Relaxed structures: P63/mmc PtSn(10-10) on P63/mmc PdTe(10-10)

1 cell of PtSn(10-10) on 1 of PdTe(10-10), with [1-210] along [1-210]; the film is strained by +4.4% and +1.0% in the plane and −2.5% along its normal. The learned potential PET-MAD placed the film on the substrate, for up to three pairs of terminations. DFT then relaxed up to 6 Å on each side of the interface, with the rest of the substrate held and the rest of the film rigid, and the same atoms of each slab alone.

The interface (8 Pd, 8 Pt, 8 Sn and 8 Te atoms), relaxed in r2SCAN+rVV10:
32
Lattice="4.1701 0 0 0 5.7084 0 0 0 40.32" pbc="T T F"
Te 0.007 1.414 6.795
Pd 2.09 0.009 8
Pd 2.092 2.82 7.994
Te 0.005 4.269 9.014
Te 2.086 1.422 10.391
Pd 4.169 2.861 11.523
Pd 0 5.695 11.52
Te 2.085 4.281 12.718
Te 0 1.427 13.921
Pd 2.084 0.005 15.139
Pd 2.084 2.85 15.142
Te 4.168 4.281 16.293
Te 2.079 1.427 17.582
Pd 4.163 0.01 18.758
Pd 4.163 2.837 18.764
Te 2.078 4.277 19.898
Sn 4.156 1.42 21.14
Pt 2.071 2.843 22.261
Pt 2.071 5.705 22.261
Sn 4.156 4.273 23.377
Sn 2.067 1.419 24.591
Pt 4.152 2.846 25.716
Pt 4.152 5.699 25.716
Sn 2.067 4.272 26.826
Sn 4.153 1.418 28.052
Pt 2.067 2.843 29.162
Pt 2.064 5.701 29.16
Sn 4.153 4.274 30.257
Sn 2.065 1.42 31.508
Pt 4.149 2.832 32.549
Pt 4.149 0.01 32.551
Sn 2.066 4.277 33.51

The strained slab of P63/mmc PtSn(10-10) alone (8 Pt and 8 Sn atoms), relaxed in r2SCAN+rVV10:
16
Lattice="4.1701 0 0 0 5.7084 0 0 0 25.6" pbc="T T F"
Sn 4.149 1.413 6.742
Pt 2.064 2.831 7.768
Pt 2.065 5.703 7.768
Sn 4.15 4.267 8.683
Sn 2.065 1.412 10.046
Pt 4.15 2.85 11.08
Pt 4.15 5.683 11.08
Sn 2.065 4.266 12.188
Sn 4.151 1.412 13.413
Pt 2.065 2.838 14.523
Pt 2.062 5.696 14.521
Sn 4.151 4.269 15.619
Sn 2.063 1.414 16.87
Pt 4.147 0.004 17.913
Pt 4.147 2.826 17.91
Sn 2.064 4.271 18.871
